Relaxed surfaces of Zr6C5O (C2/m)

Miller indices refer to the conventional cell with roughly a = 5.8 Å, b = 10.0 Å, c = 5.8 Å, beta = 109.6°. A slab's termination, or an adsorbate's site, needn't be the most stable one. Unless it was free, the lattice is the bulk crystal's, which may come from another functional.

A (131) slab (20 C, 4 O and 24 Zr atoms), relaxed in r2SCAN:
48
Lattice="7.4186 0 0 2.9731 8.9113 0 0 0 22.1177" pbc="T T F"
Zr 5.204 0.745 7.647
C 2.987 1.479 7.561
Zr 8.153 2.225 7.631
C 5.925 2.969 7.55
Zr 3.7 3.663 7.648
C 8.89 4.473 7.566
Zr 6.716 5.184 7.64
O 4.46 5.939 7.583
C 7.44 7.426 7.554
Zr 5.228 8.214 7.649
C 10.384 8.906 7.554
Zr 9.616 6.704 7.652
O 5.201 0.74 9.815
Zr 2.918 1.507 9.918
C 8.159 2.222 9.867
Zr 5.965 3.022 9.901
C 3.71 3.702 9.851
Zr 1.493 4.456 9.872
C 6.682 5.197 9.856
Zr 4.449 5.939 9.928
C 9.646 6.694 9.853
Zr 7.402 7.371 9.913
C 5.208 8.177 9.851
Zr 3.022 8.895 9.901
Zr 5.188 0.742 12.245
Zr 8.135 2.176 12.217
Zr 3.763 3.692 12.2
Zr 6.632 5.214 12.217
Zr 2.253 6.738 12.205
Zr 5.206 8.171 12.19
C 7.418 0.001 12.262
C 2.972 1.496 12.267
C 5.941 2.976 12.251
O 8.899 4.459 12.303
C 4.446 5.932 12.267
C 7.427 7.415 12.264
Zr 7.384 0.014 14.478
Zr 2.981 1.536 14.47
Zr 5.947 2.973 14.487
Zr 8.896 4.453 14.471
Zr 4.427 5.896 14.469
Zr 7.457 7.405 14.466
O 5.195 8.17 14.535
C 5.21 0.725 14.551
C 0.756 2.229 14.567
C 3.695 3.719 14.557
C 6.689 5.203 14.564
C 9.633 6.684 14.564

A (131) slab with H added as an adsorbate (20 C, 1 H, 4 O and 24 Zr atoms), relaxed in r2SCAN with the first 24 atoms held:
49
Lattice="7.4186 0 0 2.9731 8.9113 0 0 0 22.1177" pbc="T T F"
C 2.987 1.479 6.311
C 5.925 2.969 6.3
C 8.89 4.473 6.316
O 4.46 5.939 6.333
C 7.44 7.426 6.304
C 10.384 8.906 6.304
Zr 5.204 0.745 6.397
Zr 8.153 2.225 6.381
Zr 3.7 3.663 6.398
Zr 6.716 5.184 6.39
Zr 9.616 6.704 6.402
Zr 5.228 8.214 6.399
O 5.201 0.74 8.565
C 8.159 2.222 8.617
C 3.71 3.702 8.601
Zr 1.493 4.456 8.622
C 6.682 5.197 8.606
C 9.646 6.694 8.603
C 5.208 8.177 8.601
Zr 2.918 1.507 8.668
Zr 5.965 3.022 8.651
Zr 4.449 5.939 8.678
Zr 7.402 7.371 8.663
Zr 3.022 8.895 8.651
Zr 3.763 3.685 10.941
Zr 2.255 6.746 10.943
Zr 5.207 8.177 10.937
C 0 0.001 11.002
Zr 5.186 0.74 10.971
C 2.968 1.494 11.009
Zr 8.134 2.172 10.958
C 5.941 2.979 11.006
Zr 6.625 5.213 10.976
C 4.447 5.933 11.022
C 7.427 7.41 11.025
O 8.896 4.454 11.06
Zr 7.394 0.021 13.216
Zr 2.972 1.525 13.207
Zr 5.928 2.928 13.217
Zr 1.529 4.425 13.201
Zr 4.376 5.912 13.205
Zr 7.487 7.454 13.205
C 5.209 0.735 13.31
C 0.757 2.231 13.321
C 3.679 3.723 13.308
C 9.635 6.69 13.318
O 5.178 8.189 13.28
C 6.672 5.231 13.385
H 6.775 4.868 14.446

A (131) slab with S added as an adsorbate (20 C, 4 O, 1 S and 24 Zr atoms), relaxed in r2SCAN with the first 24 atoms held:
49
Lattice="7.4186 0 0 2.9731 8.9113 0 0 0 22.1177" pbc="T T F"
C 2.987 1.479 6.311
C 5.925 2.969 6.3
C 8.89 4.473 6.316
O 4.46 5.939 6.333
C 7.44 7.426 6.304
C 10.384 8.906 6.304
Zr 5.204 0.745 6.397
Zr 8.153 2.225 6.381
Zr 3.7 3.663 6.398
Zr 6.716 5.184 6.39
Zr 9.616 6.704 6.402
Zr 5.228 8.214 6.399
O 5.201 0.74 8.565
C 8.159 2.222 8.617
C 3.71 3.702 8.601
Zr 1.493 4.456 8.622
C 6.682 5.197 8.606
C 9.646 6.694 8.603
C 5.208 8.177 8.601
Zr 2.918 1.507 8.668
Zr 5.965 3.022 8.651
Zr 4.449 5.939 8.678
Zr 7.402 7.371 8.663
Zr 3.022 8.895 8.651
Zr 3.764 3.693 10.946
Zr 2.252 6.734 10.948
Zr 5.211 8.168 10.935
C 2.967 1.497 11.022
Zr 8.141 2.179 10.961
C 5.941 2.981 11.015
O 8.902 4.458 11.042
Zr 6.634 5.217 10.958
C 4.445 5.934 11.012
C 7.429 7.413 11.022
C 2.979 8.908 11.023
Zr 5.174 0.739 11.052
C 5.221 0.736 13.185
Zr 1.49 4.453 13.21
Zr 4.42 5.898 13.209
Zr 3.001 8.903 13.226
Zr 2.954 1.573 13.272
C 0.766 2.229 13.319
Zr 5.962 3.017 13.256
C 3.691 3.726 13.308
C 6.699 5.204 13.306
C 9.635 6.677 13.306
Zr 7.467 7.356 13.266
O 5.147 8.159 13.276
S 4.933 0.608 14.94

A (131) slab with S added as an adsorbate (20 C, 4 O, 1 S and 24 Zr atoms), relaxed in r2SCAN with the first 24 atoms held:
49
Lattice="7.4186 0 0 2.9731 8.9113 0 0 0 22.1177" pbc="T T F"
C 2.987 1.479 6.311
C 5.925 2.969 6.3
C 8.89 4.473 6.316
O 4.46 5.939 6.333
C 7.44 7.426 6.304
C 10.384 8.906 6.304
Zr 5.204 0.745 6.397
Zr 8.153 2.225 6.381
Zr 3.7 3.663 6.398
Zr 6.716 5.184 6.39
Zr 9.616 6.704 6.402
Zr 5.228 8.214 6.399
O 5.201 0.74 8.565
C 8.159 2.222 8.617
C 3.71 3.702 8.601
Zr 1.493 4.456 8.622
C 6.682 5.197 8.606
C 9.646 6.694 8.603
C 5.208 8.177 8.601
Zr 2.918 1.507 8.668
Zr 5.965 3.022 8.651
Zr 4.449 5.939 8.678
Zr 7.402 7.371 8.663
Zr 3.022 8.895 8.651
Zr 3.752 3.685 10.946
Zr 2.256 6.735 10.949
Zr 5.207 8.178 10.938
C 0 0.001 11.002
Zr 5.187 0.738 10.986
C 2.968 1.493 11.012
Zr 8.136 2.181 10.96
C 5.935 2.969 11.01
Zr 6.623 5.227 11.007
C 4.445 5.934 11.028
C 7.429 7.423 11.018
O 1.492 4.451 11.07
Zr 7.408 0.014 13.213
Zr 2.969 1.521 13.21
C 6.688 5.19 13.161
C 5.215 0.717 13.29
C 0.757 2.227 13.324
Zr 5.932 2.931 13.251
C 3.681 3.719 13.318
Zr 1.52 4.422 13.272
Zr 4.392 5.895 13.259
C 2.229 6.68 13.307
Zr 7.5 7.436 13.258
O 5.184 8.188 13.278
S 6.629 5.393 14.934

A (10-1) slab (20 C, 4 O and 24 Zr atoms), relaxed in r2SCAN:
48
Lattice="6.6329 0 0 0 9.955 0 0 0 22.1584" pbc="T T F"
C 1.666 1.686 7.573
C 4.958 1.664 7.57
C 1.65 4.978 7.59
O 4.983 4.978 7.6
C 1.666 8.269 7.573
C 4.958 8.292 7.57
Zr 0.003 0 7.659
Zr 3.315 0 7.657
Zr 0.025 3.288 7.66
Zr 3.292 3.28 7.67
Zr 0.025 6.667 7.66
Zr 3.292 6.675 7.67
O 3.313 0 9.826
C 0.003 0 9.881
Zr 1.624 1.69 9.938
Zr 5.009 1.69 9.922
C 0.001 3.31 9.875
C 3.317 3.306 9.874
Zr 1.654 4.978 9.885
C 0.001 6.645 9.875
C 3.317 6.65 9.874
Zr 1.624 8.265 9.938
Zr 5.009 8.265 9.922
Zr 4.977 4.978 9.952
Zr 6.63 0 12.207
Zr 3.351 3.287 12.221
Zr 6.598 3.288 12.237
Zr 3.351 6.668 12.221
Zr 6.598 6.667 12.237
Zr 3.321 0 12.273
C 1.658 1.672 12.285
C 4.974 1.668 12.284
O 1.662 4.978 12.333
C 4.972 4.978 12.277
C 1.658 8.283 12.285
C 4.974 8.287 12.284
Zr 1.682 1.698 14.488
Zr 4.949 1.69 14.499
Zr 1.659 4.978 14.501
Zr 4.971 4.978 14.499
Zr 1.682 8.257 14.488
Zr 4.949 8.265 14.499
C 3.325 0 14.568
O 6.624 0 14.558
C 0.016 3.314 14.588
C 3.308 3.292 14.585
C 0.016 6.641 14.588
C 3.308 6.663 14.585

A (10-1) slab with H added as an adsorbate (20 C, 1 H, 4 O and 24 Zr atoms), relaxed in r2SCAN with the first 24 atoms held:
49
Lattice="6.6329 0 0 0 9.955 0 0 0 22.1584" pbc="T T F"
C 1.666 1.686 6.323
C 4.958 1.664 6.32
C 1.65 4.978 6.34
O 4.983 4.978 6.35
C 1.666 8.269 6.323
C 4.958 8.292 6.32
Zr 0.003 0 6.409
Zr 3.315 0 6.407
Zr 0.025 3.288 6.41
Zr 3.292 3.28 6.42
Zr 0.025 6.667 6.41
Zr 3.292 6.675 6.42
C 0.003 0 8.631
O 3.313 0 8.576
C 0.001 3.31 8.625
C 3.317 3.306 8.624
Zr 1.654 4.978 8.635
C 0.001 6.645 8.625
C 3.317 6.65 8.624
Zr 1.624 1.69 8.688
Zr 5.009 1.69 8.672
Zr 4.977 4.978 8.702
Zr 1.624 8.265 8.688
Zr 5.009 8.265 8.672
Zr 3.313 0 11.029
Zr 6.626 0 10.956
C 1.66 1.675 11.04
C 4.971 1.665 11.038
Zr 3.356 3.291 10.967
Zr 6.597 3.296 10.972
C 4.973 4.978 11.024
Zr 3.356 6.664 10.967
Zr 6.597 6.659 10.972
C 1.66 8.28 11.04
C 4.971 8.29 11.038
O 1.664 4.978 11.073
Zr 1.658 1.747 13.217
Zr 4.983 1.737 13.231
Zr 1.668 4.978 13.242
Zr 4.974 4.978 13.244
Zr 1.658 8.208 13.217
Zr 4.983 8.218 13.231
O 0.009 0 13.304
C 0.019 3.313 13.347
C 3.312 3.302 13.333
C 0.019 6.642 13.347
C 3.312 6.653 13.333
C 3.34 0 13.394
H 3.022 0 14.472

A (10-1) slab with S added as an adsorbate (20 C, 4 O, 1 S and 24 Zr atoms), relaxed in r2SCAN with the first 24 atoms held:
49
Lattice="6.6329 0 0 0 9.955 0 0 0 22.1584" pbc="T T F"
C 1.666 1.686 6.323
C 4.958 1.664 6.32
C 1.65 4.978 6.34
O 4.983 4.978 6.35
C 1.666 8.269 6.323
C 4.958 8.292 6.32
Zr 0.003 0 6.409
Zr 3.315 0 6.407
Zr 0.025 3.288 6.41
Zr 3.292 3.28 6.42
Zr 0.025 6.667 6.41
Zr 3.292 6.675 6.42
C 0.003 0 8.631
O 3.313 0 8.576
C 0.001 3.31 8.625
C 3.317 3.306 8.624
Zr 1.654 4.978 8.635
C 0.001 6.645 8.625
C 3.317 6.65 8.624
Zr 1.624 1.69 8.688
Zr 5.009 1.69 8.672
Zr 4.977 4.978 8.702
Zr 1.624 8.265 8.688
Zr 5.009 8.265 8.672
Zr 6.631 0 10.963
C 1.655 1.676 11.044
C 4.976 1.673 11.042
Zr 3.351 3.293 10.962
Zr 6.596 3.293 10.975
C 4.971 4.978 11.024
Zr 3.351 6.663 10.963
Zr 6.596 6.662 10.975
C 1.655 8.28 11.043
C 4.976 8.283 11.042
Zr 3.323 0 11.07
O 1.666 4.978 11.079
C 3.317 0 13.179
Zr 1.668 4.978 13.243
Zr 4.966 4.978 13.237
O 0.003 0.004 13.305
Zr 1.658 1.739 13.261
Zr 4.967 1.734 13.288
C 0.01 3.305 13.334
C 3.304 3.303 13.337
C 0.01 6.652 13.333
C 3.304 6.652 13.336
Zr 1.658 8.216 13.262
Zr 4.967 8.221 13.289
S 3.419 9.953 14.948

A (131) slab with F added as an adsorbate (20 C, 1 F, 4 O and 24 Zr atoms), relaxed in r2SCAN with the first 24 atoms held:
49
Lattice="7.4186 0 0 2.9731 8.9113 0 0 0 22.1177" pbc="T T F"
C 2.987 1.479 6.311
C 5.925 2.969 6.3
C 8.89 4.473 6.316
O 4.46 5.939 6.333
C 7.44 7.426 6.304
C 10.384 8.906 6.304
Zr 5.204 0.745 6.397
Zr 8.153 2.225 6.381
Zr 3.7 3.663 6.398
Zr 6.716 5.184 6.39
Zr 9.616 6.704 6.402
Zr 5.228 8.214 6.399
O 5.201 0.74 8.565
C 8.159 2.222 8.617
C 3.71 3.702 8.601
Zr 1.493 4.456 8.622
C 6.682 5.197 8.606
C 9.646 6.694 8.603
C 5.208 8.177 8.601
Zr 2.918 1.507 8.668
Zr 5.965 3.022 8.651
Zr 4.449 5.939 8.678
Zr 7.402 7.371 8.663
Zr 3.022 8.895 8.651
O 8.901 4.459 10.923
Zr 5.204 8.169 10.939
C 0 0.001 11.009
Zr 5.19 0.746 10.999
C 2.966 1.498 11.02
Zr 8.149 2.217 10.985
C 5.938 2.978 10.999
Zr 3.725 3.706 10.964
Zr 6.671 5.198 10.987
C 4.451 5.932 11.019
Zr 2.243 6.699 10.972
C 7.43 7.413 11.012
Zr 7.386 0.014 13.229
Zr 2.977 1.535 13.223
Zr 5.931 2.975 13.244
Zr 4.442 5.893 13.222
Zr 7.46 7.406 13.22
C 5.21 0.726 13.283
C 0.748 2.22 13.31
C 3.704 3.716 13.308
C 6.678 5.208 13.306
C 9.631 6.696 13.305
O 5.195 8.17 13.282
Zr 8.897 4.454 13.709
F 8.905 4.459 15.63

A (131) slab with F added as an adsorbate (20 C, 1 F, 4 O and 24 Zr atoms), relaxed in r2SCAN with the first 24 atoms held:
49
Lattice="7.4186 0 0 2.9731 8.9113 0 0 0 22.1177" pbc="T T F"
C 2.987 1.479 6.311
C 5.925 2.969 6.3
C 8.89 4.473 6.316
O 4.46 5.939 6.333
C 7.44 7.426 6.304
C 10.384 8.906 6.304
Zr 5.204 0.745 6.397
Zr 8.153 2.225 6.381
Zr 3.7 3.663 6.398
Zr 6.716 5.184 6.39
Zr 9.616 6.704 6.402
Zr 5.228 8.214 6.399
O 5.201 0.74 8.565
C 8.159 2.222 8.617
C 3.71 3.702 8.601
Zr 1.493 4.456 8.622
C 6.682 5.197 8.606
C 9.646 6.694 8.603
C 5.208 8.177 8.601
Zr 2.918 1.507 8.668
Zr 5.965 3.022 8.651
Zr 4.449 5.939 8.678
Zr 7.402 7.371 8.663
Zr 3.022 8.895 8.651
Zr 5.209 0.746 11.001
C 2.981 1.503 11.01
Zr 8.131 2.161 10.983
C 5.938 2.975 11.005
Zr 3.754 3.704 10.959
O 8.897 4.434 11.035
Zr 6.604 5.215 10.974
C 4.45 5.943 11.043
Zr 2.268 6.741 10.976
C 7.421 7.427 10.981
Zr 5.213 8.18 10.951
C 2.981 8.906 11.034
O 5.341 8.254 13.127
Zr 2.999 1.526 13.211
Zr 8.88 4.446 13.21
C 9.507 6.59 13.183
Zr 7.446 7.399 13.19
C 5.238 0.716 13.309
C 0.743 2.188 13.312
Zr 5.937 2.974 13.254
C 3.688 3.743 13.334
C 6.644 5.204 13.31
Zr 4.389 5.933 13.346
Zr 10.374 8.879 13.364
F 3.806 7.52 14.896

A (131) slab (20 C, 4 O and 24 Zr atoms), relaxed in r2SCAN with the first 24 atoms held:
48
Lattice="7.4186 0 0 2.9731 8.9113 0 0 0 22.1177" pbc="T T F"
C 2.987 1.479 6.311
C 5.925 2.969 6.3
C 8.89 4.473 6.316
O 4.46 5.939 6.333
C 7.44 7.426 6.304
C 10.384 8.906 6.304
Zr 5.204 0.745 6.397
Zr 8.153 2.225 6.381
Zr 3.7 3.663 6.398
Zr 6.716 5.184 6.39
Zr 9.616 6.704 6.402
Zr 5.228 8.214 6.399
O 5.201 0.74 8.565
C 8.159 2.222 8.617
C 3.71 3.702 8.601
Zr 1.493 4.456 8.622
C 6.682 5.197 8.606
C 9.646 6.694 8.603
C 5.208 8.177 8.601
Zr 2.918 1.507 8.668
Zr 5.965 3.022 8.651
Zr 4.449 5.939 8.678
Zr 7.402 7.371 8.663
Zr 3.022 8.895 8.651
Zr 5.208 8.172 10.94
C 7.418 0 11.01
Zr 5.186 0.744 11
C 2.97 1.493 11.019
Zr 8.134 2.176 10.968
C 5.94 2.975 11.001
Zr 3.761 3.691 10.952
Zr 6.634 5.213 10.97
C 4.448 5.933 11.018
Zr 2.256 6.739 10.956
C 7.428 7.416 11.013
O 8.899 4.456 11.053
Zr 7.385 0.014 13.228
Zr 2.979 1.536 13.222
Zr 5.943 2.974 13.24
Zr 8.898 4.451 13.223
Zr 4.429 5.894 13.22
Zr 7.459 7.404 13.218
C 5.211 0.724 13.301
C 0.756 2.23 13.316
C 3.695 3.72 13.312
C 6.689 5.204 13.311
C 9.631 6.683 13.311
O 5.194 8.17 13.29

A (10-1) slab with F added as an adsorbate (20 C, 1 F, 4 O and 24 Zr atoms), relaxed in r2SCAN with the first 24 atoms held:
49
Lattice="6.6329 0 0 0 9.955 0 0 0 22.1584" pbc="T T F"
C 1.666 1.686 6.323
C 4.958 1.664 6.32
C 1.65 4.978 6.34
O 4.983 4.978 6.35
C 1.666 8.269 6.323
C 4.958 8.292 6.32
Zr 0.003 0 6.409
Zr 3.315 0 6.407
Zr 0.025 3.288 6.41
Zr 3.292 3.28 6.42
Zr 0.025 6.667 6.41
Zr 3.292 6.675 6.42
C 0.003 0 8.631
O 3.313 0 8.576
C 0.001 3.31 8.625
C 3.317 3.306 8.624
Zr 1.654 4.978 8.635
C 0.001 6.645 8.625
C 3.317 6.65 8.624
Zr 1.624 1.69 8.688
Zr 5.009 1.69 8.672
Zr 4.977 4.978 8.702
Zr 1.624 8.265 8.688
Zr 5.009 8.265 8.672
O 1.658 4.978 10.95
Zr 3.316 0 11.03
Zr 6.631 0 10.959
C 1.656 1.674 11.033
C 4.973 1.674 11.028
Zr 3.324 3.318 10.986
Zr 6.623 3.32 11.008
C 4.971 4.978 11.031
Zr 3.324 6.637 10.986
Zr 6.623 6.635 11.008
C 1.656 8.281 11.033
C 4.973 8.281 11.028
Zr 1.679 1.696 13.239
Zr 1.679 8.259 13.239
C 3.323 0 13.3
O 6.626 0 13.3
Zr 4.945 1.706 13.252
C 0.004 3.307 13.329
C 3.31 3.285 13.33
Zr 4.968 4.978 13.252
C 0.004 6.648 13.329
C 3.31 6.67 13.33
Zr 4.945 8.249 13.252
Zr 1.657 4.978 13.737
F 1.673 4.977 15.655

A (10-1) slab with F added as an adsorbate (20 C, 1 F, 4 O and 24 Zr atoms), relaxed in r2SCAN with the first 24 atoms held:
49
Lattice="6.6329 0 0 0 9.955 0 0 0 22.1584" pbc="T T F"
C 1.666 1.686 6.323
C 4.958 1.664 6.32
C 1.65 4.978 6.34
O 4.983 4.978 6.35
C 1.666 8.269 6.323
C 4.958 8.292 6.32
Zr 0.003 0 6.409
Zr 3.315 0 6.407
Zr 0.025 3.288 6.41
Zr 3.292 3.28 6.42
Zr 0.025 6.667 6.41
Zr 3.292 6.675 6.42
C 0.003 0 8.631
O 3.313 0 8.576
C 0.001 3.31 8.625
C 3.317 3.306 8.624
Zr 1.654 4.978 8.635
C 0.001 6.645 8.625
C 3.317 6.65 8.624
Zr 1.624 1.69 8.688
Zr 5.009 1.69 8.672
Zr 4.977 4.978 8.702
Zr 1.624 8.265 8.688
Zr 5.009 8.265 8.672
Zr 3.347 3.274 10.991
Zr 6.596 3.27 11.018
C 4.962 4.977 11.007
Zr 3.352 6.672 10.971
Zr 6.603 6.661 10.963
C 1.663 8.282 11.02
C 4.974 8.286 11.025
Zr 6.63 9.952 10.975
Zr 3.319 0.03 11.069
C 1.655 1.668 11.067
C 4.973 1.667 11.072
O 1.673 4.986 11.06
C 0.032 3.468 13.218
Zr 1.657 4.986 13.238
Zr 4.983 4.991 13.236
Zr 1.67 8.25 13.225
Zr 4.971 8.255 13.237
O 0.005 9.786 13.16
C 3.324 0.045 13.338
C 0.015 6.651 13.325
C 3.315 6.674 13.308
Zr 1.636 1.713 13.384
Zr 4.971 1.7 13.409
C 3.305 3.276 13.389
F 6.564 1.523 14.933

A (10-1) slab (20 C, 4 O and 24 Zr atoms), relaxed in r2SCAN with the first 24 atoms held:
48
Lattice="6.6329 0 0 0 9.955 0 0 0 22.1584" pbc="T T F"
C 1.666 1.686 6.323
C 4.958 1.664 6.32
C 1.65 4.978 6.34
O 4.983 4.978 6.35
C 1.666 8.269 6.323
C 4.958 8.292 6.32
Zr 0.003 0 6.409
Zr 3.315 0 6.407
Zr 0.025 3.288 6.41
Zr 3.292 3.28 6.42
Zr 0.025 6.667 6.41
Zr 3.292 6.675 6.42
C 0.003 0 8.631
O 3.313 0 8.576
C 0.001 3.31 8.625
C 3.317 3.306 8.624
Zr 1.654 4.978 8.635
C 0.001 6.645 8.625
C 3.317 6.65 8.624
Zr 1.624 1.69 8.688
Zr 5.009 1.69 8.672
Zr 4.977 4.978 8.702
Zr 1.624 8.265 8.688
Zr 5.009 8.265 8.672
Zr 3.318 0 11.023
Zr 6.63 0 10.957
C 1.657 1.671 11.034
C 4.973 1.667 11.033
Zr 3.349 3.29 10.973
Zr 6.598 3.29 10.99
C 4.971 4.978 11.026
Zr 3.349 6.665 10.973
Zr 6.598 6.665 10.99
C 1.657 8.284 11.034
C 4.973 8.289 11.033
O 1.661 4.978 11.082
Zr 1.682 1.698 13.238
Zr 4.948 1.69 13.248
Zr 1.682 8.257 13.238
Zr 4.948 8.266 13.248
C 3.323 0 13.32
O 6.624 0 13.309
C 0.015 3.314 13.338
C 3.307 3.293 13.336
Zr 1.659 4.978 13.258
Zr 4.971 4.978 13.251
C 0.015 6.641 13.338
C 3.307 6.662 13.336

A (131) slab (25 C, 5 O and 30 Zr atoms), relaxed in r2SCAN:
60
Lattice="7.4186 0 0 2.9731 8.9113 0 0 0 24.4634" pbc="T T F"
Zr 5.203 0.747 7.647
C 2.987 1.478 7.568
Zr 8.158 2.228 7.635
C 5.925 2.969 7.558
C 8.892 4.473 7.579
Zr 6.717 5.184 7.647
O 4.462 5.94 7.592
C 7.439 7.427 7.559
C 10.385 8.905 7.572
Zr 3.704 3.664 7.654
Zr 9.615 6.702 7.654
Zr 5.23 8.214 7.657
O 5.206 0.744 9.807
C 3.71 3.707 9.846
C 9.649 6.69 9.847
Zr 2.922 1.51 9.929
C 0.743 2.226 9.862
Zr 5.968 3.02 9.919
Zr 1.496 4.456 9.894
C 6.686 5.195 9.853
Zr 4.445 5.937 9.941
Zr 7.408 7.374 9.925
C 5.206 8.176 9.857
Zr 3.019 8.897 9.906
C 0 0 12.232
C 2.968 1.495 12.234
Zr 8.138 2.168 12.237
C 5.937 2.978 12.228
Zr 3.757 3.691 12.224
O 1.487 4.456 12.232
Zr 6.635 5.22 12.239
C 4.454 5.933 12.235
Zr 2.254 6.744 12.227
C 7.424 7.417 12.229
Zr 5.206 8.174 12.191
Zr 5.186 0.737 12.272
Zr 2.984 1.537 14.539
Zr 5.947 2.974 14.522
Zr 4.423 5.892 14.544
Zr 7.47 7.402 14.535
Zr 7.373 0.014 14.557
C 5.186 0.736 14.607
C 0.743 2.221 14.617
C 3.706 3.716 14.611
Zr 8.896 4.455 14.569
C 6.682 5.205 14.618
C 2.23 6.685 14.602
O 5.186 8.168 14.657
Zr 5.162 0.697 16.806
Zr 0.777 2.209 16.809
Zr 3.675 3.727 16.817
Zr 6.688 5.247 16.809
Zr 2.234 6.684 16.828
Zr 5.189 8.164 16.817
C 0.007 0.006 16.891
C 2.953 1.484 16.904
O 5.93 2.972 16.872
C 1.5 4.438 16.885
C 4.466 5.942 16.905
C 7.405 7.434 16.895

A (10-1) slab (25 C, 5 O and 30 Zr atoms), relaxed in r2SCAN:
60
Lattice="6.6329 0 0 0 9.955 0 0 0 24.5069" pbc="T T F"
C 1.667 1.684 7.58
C 4.96 1.664 7.586
C 1.648 4.978 7.607
O 4.983 4.978 7.599
C 1.667 8.271 7.58
C 4.96 8.291 7.586
Zr 0.003 0 7.671
Zr 3.313 0 7.656
Zr 0.025 3.288 7.666
Zr 3.292 3.282 7.678
Zr 0.025 6.667 7.666
Zr 3.292 6.673 7.678
O 3.314 0 9.817
C 0.001 0 9.887
Zr 5.007 1.686 9.934
C 0.001 3.312 9.871
C 3.316 3.313 9.871
Zr 1.656 4.978 9.905
C 0.001 6.643 9.871
C 3.316 6.642 9.871
Zr 5.007 8.269 9.934
Zr 1.627 1.687 9.951
Zr 4.975 4.978 9.975
Zr 1.627 8.268 9.951
Zr 6.626 0 12.21
Zr 3.345 3.275 12.245
Zr 3.345 6.68 12.245
Zr 3.323 0 12.297
C 1.658 1.679 12.253
C 4.974 1.671 12.253
Zr 6.604 3.275 12.262
O 1.658 4.978 12.253
C 4.974 4.978 12.253
Zr 6.604 6.68 12.262
C 1.658 8.276 12.253
C 4.974 8.284 12.253
Zr 4.973 4.978 14.532
C 3.315 0 14.62
Zr 1.689 1.687 14.556
Zr 4.942 1.686 14.573
C 0 3.313 14.635
C 3.315 3.312 14.636
Zr 1.66 4.978 14.602
C 0 6.642 14.635
C 3.315 6.643 14.636
Zr 1.689 8.268 14.556
Zr 4.942 8.269 14.573
O 0.002 0 14.69
Zr 3.313 0 16.835
Zr 0.024 3.282 16.829
Zr 3.291 3.288 16.841
Zr 0.024 6.673 16.829
Zr 3.291 6.667 16.841
Zr 0.003 0 16.851
C 1.649 1.684 16.927
C 4.989 1.664 16.921
C 1.668 4.978 16.9
O 4.966 4.978 16.908
C 1.649 8.271 16.927
C 4.989 8.291 16.921
